Relaxed structures from a DFT study of these cases:
- bis(cyclopentadienyl)dimethylhafnium adsorbed on bare C54-TiSi2(001)
- the reaction HfCp2Me2 → Hf(C5H5)Me2* + C5H5* (HfCp2Me2 = bis(cyclopentadienyl)dimethylhafnium) on bare C54-TiSi2(001)
- the reaction HfCp2Me2 → C12H15Hf* + H* (by C-H scission; HfCp2Me2 = bis(cyclopentadienyl)dimethylhafnium) on bare C54-TiSi2(001)
- the reaction HfCp2Me2 → Hf(C5H5)2Me* + Me* (with further changes of bonds; HfCp2Me2 = bis(cyclopentadienyl)dimethylhafnium) on bare C54-TiSi2(001)

They can include metastable forms and reference structures, such as a clean host or a free molecule. Learned potentials proposed many of the starting structures, and made any amorphous part.

A slab (C12H16HfSi64Ti32), relaxed in r2SCAN+rVV10 with the first 48 atoms held:
125
Lattice="12.5473 0 0 -1.763 12.492 0 0 0 27.5" pbc="T T F"
Si 4.962 0.254 6
Ti 2.242 0.781 6
Si 12.07 1.307 6
Si 9.447 1.816 6
Ti 6.727 2.342 6
Si 4.008 2.869 6
Si 1.384 3.377 6
Ti 11.212 3.904 6
Si 8.493 4.43 6
Si 5.869 4.939 6
Ti 3.15 5.465 6
Si 0.43 5.992 6
Si 10.354 6.5 6
Ti 7.634 7.027 6
Si 4.915 7.553 6
Si 2.292 8.062 6
Ti -0.428 8.588 6
Si 9.4 9.115 6
Si 6.776 9.623 6
Ti 4.057 10.15 6
Si 1.338 10.676 6
Si -1.286 11.184 6
Ti 8.542 11.711 6
Si 5.822 12.238 6
Ti 0 0 8.127
Si 9.828 0.527 8.127
Si 7.204 1.035 8.127
Ti 4.485 1.562 8.127
Si 1.765 2.088 8.127
Si 11.689 2.596 8.127
Ti 8.97 3.123 8.127
Si 6.25 3.65 8.127
Si 3.627 4.158 8.127
Ti 0.907 4.684 8.127
Si 10.735 5.211 8.127
Si 8.112 5.719 8.127
Ti 5.392 6.246 8.127
Si 2.673 6.773 8.127
Si 0.049 7.281 8.127
Ti 9.877 7.808 8.127
Si 7.158 8.334 8.127
Si 4.534 8.842 8.127
Ti 1.814 9.369 8.127
Si -0.905 9.896 8.127
Si 9.019 10.404 8.127
Ti 6.299 10.93 8.127
Si 3.58 11.457 8.127
Si 0.956 11.965 8.127
Si 3.579 0.498 10.245
Ti 10.762 1.554 10.235
Ti 3.6 7.817 10.234
Si 10.777 8.875 10.247
Ti 0.022 10.924 10.237
Si 0.946 0.984 10.284
Si 8.031 2.133 10.25
Si 5.368 2.642 10.262
Si -0.025 3.611 10.267
Si 9.918 4.117 10.338
Ti 7.168 4.698 10.299
Si 4.436 5.27 10.309
Si 1.834 5.736 10.267
Si 8.99 6.693 10.276
Si 6.343 7.239 10.274
Si 0.868 8.39 10.272
Ti 8.088 9.371 10.312
Si 5.394 9.852 10.253
Si 2.758 10.357 10.282
Si 9.836 11.497 10.287
Si 7.212 11.979 10.256
Ti 4.511 12.482 10.336
Ti 2.683 3.146 10.402
Ti -0.852 6.224 10.365
Ti 8.411 0.807 12.348
Si 3.194 1.573 12.346
Ti 1.275 7.075 12.349
Si 8.585 7.861 12.318
Si 11.112 0.326 12.441
Si 5.728 1.497 12.362
Ti 0.463 2.226 12.385
Si 7.747 3.373 12.362
Ti 4.881 3.937 12.409
Si -0.166 4.726 12.402
Si 3.976 6.64 12.444
Si 11.132 7.775 12.354
Ti 5.916 8.51 12.358
Si 3.127 9.024 12.439
Si 0.499 9.737 12.447
Ti 10.256 10.186 12.385
Si 7.573 10.869 12.396
Si 5.052 10.952 12.385
Ti 2.371 11.679 12.381
Si 10.339 2.721 12.451
Si -0.387 12.084 12.463
Ti 9.527 5.435 12.573
Si 2.31 4.682 12.654
Si 6.843 5.693 12.72
C 2.921 4.159 14.432
H 9.953 6.398 14.428
H 6.768 8.464 14.422
H 3.994 3.871 14.516
H 10.089 4.592 14.582
H 5.865 2.524 14.85
H 2.374 3.308 14.848
H 8.557 2.383 14.871
C 9.64 5.507 15.023
H 2.811 5.024 15.094
C 6.793 7.833 15.303
Hf 7.401 5.328 15.42
C 7.928 2.845 15.617
C 6.518 2.948 15.597
H 4.713 7.092 15.583
H 10.235 5.654 15.931
H 8.92 8.133 15.852
C 5.725 7.17 15.954
C 7.951 7.723 16.093
C 8.394 3.458 16.803
C 6.114 3.639 16.761
H 5.095 3.868 17.035
H 9.426 3.532 17.11
C 6.225 6.682 17.177
C 7.607 6.993 17.253
C 7.275 3.93 17.517
H 5.655 6.144 17.916
H 8.274 6.746 18.065
H 7.303 4.438 18.467

A slab (C12H16HfSi64Ti32, net moment 1.4 μB), relaxed in r2SCAN+rVV10 with the first 48 atoms held:
125
Lattice="12.5473 0 0 -1.763 12.492 0 0 0 27.5" pbc="T T F"
Si 4.962 0.254 6
Ti 2.242 0.781 6
Si 12.07 1.307 6
Si 9.447 1.816 6
Ti 6.727 2.342 6
Si 4.008 2.869 6
Si 1.384 3.377 6
Ti 11.212 3.904 6
Si 8.493 4.43 6
Si 5.869 4.939 6
Ti 3.15 5.465 6
Si 0.43 5.992 6
Si 10.354 6.5 6
Ti 7.634 7.027 6
Si 4.915 7.553 6
Si 2.292 8.062 6
Ti -0.428 8.588 6
Si 9.4 9.115 6
Si 6.776 9.623 6
Ti 4.057 10.15 6
Si 1.338 10.676 6
Si -1.286 11.184 6
Ti 8.542 11.711 6
Si 5.822 12.238 6
Ti 0 0 8.127
Si 9.828 0.527 8.127
Si 7.204 1.035 8.127
Ti 4.485 1.562 8.127
Si 1.765 2.088 8.127
Si 11.689 2.596 8.127
Ti 8.97 3.123 8.127
Si 6.25 3.65 8.127
Si 3.627 4.158 8.127
Ti 0.907 4.684 8.127
Si 10.735 5.211 8.127
Si 8.112 5.719 8.127
Ti 5.392 6.246 8.127
Si 2.673 6.773 8.127
Si 0.049 7.281 8.127
Ti 9.877 7.808 8.127
Si 7.158 8.334 8.127
Si 4.534 8.842 8.127
Ti 1.814 9.369 8.127
Si -0.905 9.896 8.127
Si 9.019 10.404 8.127
Ti 6.299 10.93 8.127
Si 3.58 11.457 8.127
Si 0.956 11.965 8.127
Si 8.029 2.102 10.23
Si 9.906 4.177 10.235
Ti 3.612 7.807 10.225
Si 0.909 8.293 10.249
Si 5.362 9.9 10.248
Si 9.881 11.456 10.25
Si 7.23 11.941 10.241
Ti 6.276 0.009 10.323
Si 0.903 1.081 10.268
Ti 10.743 1.558 10.312
Ti 2.701 3.128 10.276
Si -0.012 3.674 10.331
Ti 7.182 4.689 10.309
Si 4.456 5.225 10.308
Si 1.856 5.698 10.259
Ti -0.881 6.243 10.251
Si 8.941 6.765 10.256
Si 6.323 7.289 10.257
Si 10.835 8.798 10.271
Ti 8.112 9.36 10.309
Ti 0.013 10.921 10.303
Si 3.545 0.539 10.368
Si 5.381 2.6 10.355
Si 2.73 10.391 10.368
Ti 8.584 0.798 12.308
Si 10.261 3.025 12.327
Si 2.105 4.452 12.35
Ti 10.316 10.1 12.334
Si 4.996 11.048 12.344
Si -0.493 12.395 12.311
Si 11.246 0.062 12.378
Si 7.718 3.236 12.352
Si -0.455 5.029 12.435
Ti 9.398 5.452 12.385
Si 6.656 6.143 12.361
Si 4.059 6.589 12.385
Ti 1.389 6.995 12.402
Si 11.222 7.497 12.45
Si 8.659 7.942 12.385
Ti 5.88 8.616 12.386
Si 0.52 9.503 12.398
Si 7.576 10.798 12.38
Si 5.888 1.4 12.5
Si 3.096 1.865 12.491
Si 3.148 8.952 12.453
Ti 0.4 2.343 12.579
Ti 4.862 3.924 12.573
Ti 2.161 11.681 12.682
H 0.958 10.437 13.597
H 4.181 4.864 14.381
C 2.072 12.029 14.648
H 11.855 2.151 14.682
H 2.836 11.213 14.692
C 4.839 4.052 14.759
H 7.626 0.305 14.924
Hf 4.696 1.629 14.91
C 0.34 2.368 14.965
H 1.176 0.322 15.106
H 5.781 4.513 15.061
C 1.286 1.38 15.29
H 1.354 11.837 15.447
H 7.513 2.947 15.473
C 0.789 3.605 15.548
H 0.271 4.551 15.481
C 6.959 0.795 15.621
H 4.312 3.787 15.686
C 6.922 2.175 15.943
C 2.35 1.989 16.006
C 1.978 3.369 16.196
C 6.037 0.127 16.459
H 4.084 11.559 16.476
H 2.925 1.421 16.737
H 2.54 4.108 16.75
C 5.984 2.353 16.981
C 5.429 1.091 17.294
H 5.726 3.291 17.448
H 4.691 0.891 18.058

A slab (C12H16HfSi64Ti32), relaxed in r2SCAN+rVV10 with the first 48 atoms held:
125
Lattice="12.5473 0 0 -1.763 12.492 0 0 0 27.5" pbc="T T F"
Si 4.962 0.254 6
Ti 2.242 0.781 6
Si 12.07 1.307 6
Si 9.447 1.816 6
Ti 6.727 2.342 6
Si 4.008 2.869 6
Si 1.384 3.377 6
Ti 11.212 3.904 6
Si 8.493 4.43 6
Si 5.869 4.939 6
Ti 3.15 5.465 6
Si 0.43 5.992 6
Si 10.354 6.5 6
Ti 7.634 7.027 6
Si 4.915 7.553 6
Si 2.292 8.062 6
Ti -0.428 8.588 6
Si 9.4 9.115 6
Si 6.776 9.623 6
Ti 4.057 10.15 6
Si 1.338 10.676 6
Si -1.286 11.184 6
Ti 8.542 11.711 6
Si 5.822 12.238 6
Ti 0 0 8.127
Si 9.828 0.527 8.127
Si 7.204 1.035 8.127
Ti 4.485 1.562 8.127
Si 1.765 2.088 8.127
Si 11.689 2.596 8.127
Ti 8.97 3.123 8.127
Si 6.25 3.65 8.127
Si 3.627 4.158 8.127
Ti 0.907 4.684 8.127
Si 10.735 5.211 8.127
Si 8.112 5.719 8.127
Ti 5.392 6.246 8.127
Si 2.673 6.773 8.127
Si 0.049 7.281 8.127
Ti 9.877 7.808 8.127
Si 7.158 8.334 8.127
Si 4.534 8.842 8.127
Ti 1.814 9.369 8.127
Si -0.905 9.896 8.127
Si 9.019 10.404 8.127
Ti 6.299 10.93 8.127
Si 3.58 11.457 8.127
Si 0.956 11.965 8.127
Si 0.931 1.025 10.235
Si -0.034 3.679 10.247
Si 9.873 4.171 10.247
Si 6.306 7.313 10.245
Ti 3.592 7.804 10.244
Ti 8.097 9.372 10.243
Si 5.358 9.889 10.241
Si 9.853 11.435 10.236
Ti 6.271 0.004 10.32
Si 3.575 0.536 10.347
Ti 10.766 1.565 10.315
Si 8.065 2.05 10.258
Si 5.402 2.601 10.349
Ti 2.682 3.123 10.288
Ti 7.195 4.689 10.317
Si 4.46 5.229 10.322
Si 1.843 5.71 10.258
Ti 11.644 6.252 10.301
Si 8.926 6.822 10.273
Si 0.885 8.319 10.264
Si 10.824 8.84 10.26
Si 2.75 10.386 10.329
Ti 0.027 10.926 10.318
Si 7.224 11.929 10.318
Si 11.258 0.088 12.33
Ti 0.373 2.327 12.319
Si 7.74 3.197 12.33
Si 2.183 4.493 12.347
Ti 9.394 5.509 12.348
Si 6.681 6.177 12.327
Si 5.1 11.079 12.312
Si 10.281 3.075 12.371
Si -0.381 4.848 12.401
Si 4.058 6.579 12.423
Ti 1.347 6.99 12.402
Si 11.114 7.639 12.391
Si 8.542 8.138 12.435
Ti 5.836 8.607 12.409
Si 3.163 9.021 12.424
Si 0.566 9.469 12.372
Ti 10.366 10.155 12.381
Si 7.673 10.567 12.447
Si -0.509 12.391 12.358
Ti 8.568 0.756 12.518
Si 5.811 1.374 12.472
Si 3.079 1.831 12.467
Ti 4.936 3.919 12.58
Ti 2.312 11.74 12.567
H 6.157 4.129 14.367
H 3.14 10.91 14.374
H 9.377 0.137 14.626
H 4.505 4.777 14.614
C 5.143 3.882 14.747
Hf 4.258 1.625 14.819
H 1.129 2.587 14.799
C 2.461 11.683 14.79
C 8.517 0.74 14.928
H 1.533 11.172 15.061
H 5.215 11.659 15.126
C 7.275 0.193 15.287
H 9.443 2.72 15.433
C 8.598 2.051 15.514
C 1.89 2.27 15.5
H 1.596 0.073 15.631
H 2.958 11.915 15.739
H 5.298 3.815 15.821
C 2.108 0.958 15.975
C 6.542 1.17 16.022
H 2.809 4.21 16.061
C 7.424 2.299 16.182
C 2.749 3.143 16.201
H 7.202 3.199 16.737
H 5.837 0.88 16.799
C 3.095 1.024 16.986
C 3.496 2.371 17.122
H 3.475 0.188 17.554
H 4.242 2.746 17.809
